Relaxed point defects in La2W3O12 (Pbcn)

Each is one defect in a periodic cell, named by the atoms that it adds and removes. Nearby atoms may have rearranged, and its site needn't be the most stable one. Unless it was free, the lattice is the bulk crystal's, which may come from another functional.

One O vacancy (La8O47W12), relaxed in r2SCAN:
67
Lattice="0 10.4893 0 0 20.9786 10.5769 14.7322 20.9786 0" pbc="T T T"
O 4.122 13.625 0.085
O 3.44 8.506 0.346
La 8.968 23.64 0.314
La 13.002 28.884 0.324
O 5.818 16.112 0.621
O 0.56 8.592 0.652
O 2.082 11.041 0.849
W 5.335 14.468 1.074
W 2.092 9.298 1.196
O 0.974 14.47 1.568
O 6.402 19.622 1.576
O 8.298 21.828 1.738
O 13.629 27.001 1.719
O 9.465 24.723 2.388
O 12.47 29.991 2.41
W 0.019 15.502 2.657
W 7.315 20.676 2.676
O 5.51 13.999 2.772
O 2.258 19.532 2.945
O 1.119 16.558 3.564
O 8.371 19.687 3.71
O 6.189 21.578 3.704
O 13.834 35.466 3.791
W 9.398 25.048 4.138
W 12.651 30.321 4.147
O 9.323 26.799 4.417
O 12.658 32.073 4.438
O 14.18 29.626 4.711
O 7.963 24.271 4.822
O 10.838 34.874 4.941
La 1.731 18.391 5.01
La 5.653 23.568 4.985
O 11.308 29.577 5.045
O 3.941 17.665 5.548
O 3.419 22.945 5.593
La 9.089 28.877 5.605
La 13.007 34.142 5.627
O 0.54 22.879 5.874
O 6.809 28.162 5.928
O 5.329 25.675 6.113
O 2.07 20.445 6.207
W 5.285 27.419 6.449
W 2.065 22.201 6.472
O 0.963 17.036 6.838
O 6.401 32.73 6.835
O 8.458 30.7 7.073
O 13.648 35.971 7.073
O 9.681 38.167 7.632
O 12.467 43.544 7.742
W 0.033 16.038 7.975
W 7.308 31.715 7.97
O 2.199 22.537 8.21
O 5.072 27.704 8.188
O 6.17 30.679 8.85
O 1.148 25.513 8.915
O 8.188 32.761 9.114
O 13.842 38.072 9.065
W 9.43 37.939 9.376
W 12.607 43.258 9.49
O 9.177 36.211 9.737
O 12.645 41.508 9.802
O 7.999 38.859 9.855
O 14.124 43.976 10.059
La 1.779 23.639 10.31
La 5.649 28.801 10.273
O 10.839 38.551 10.273
O 11.202 43.987 10.329
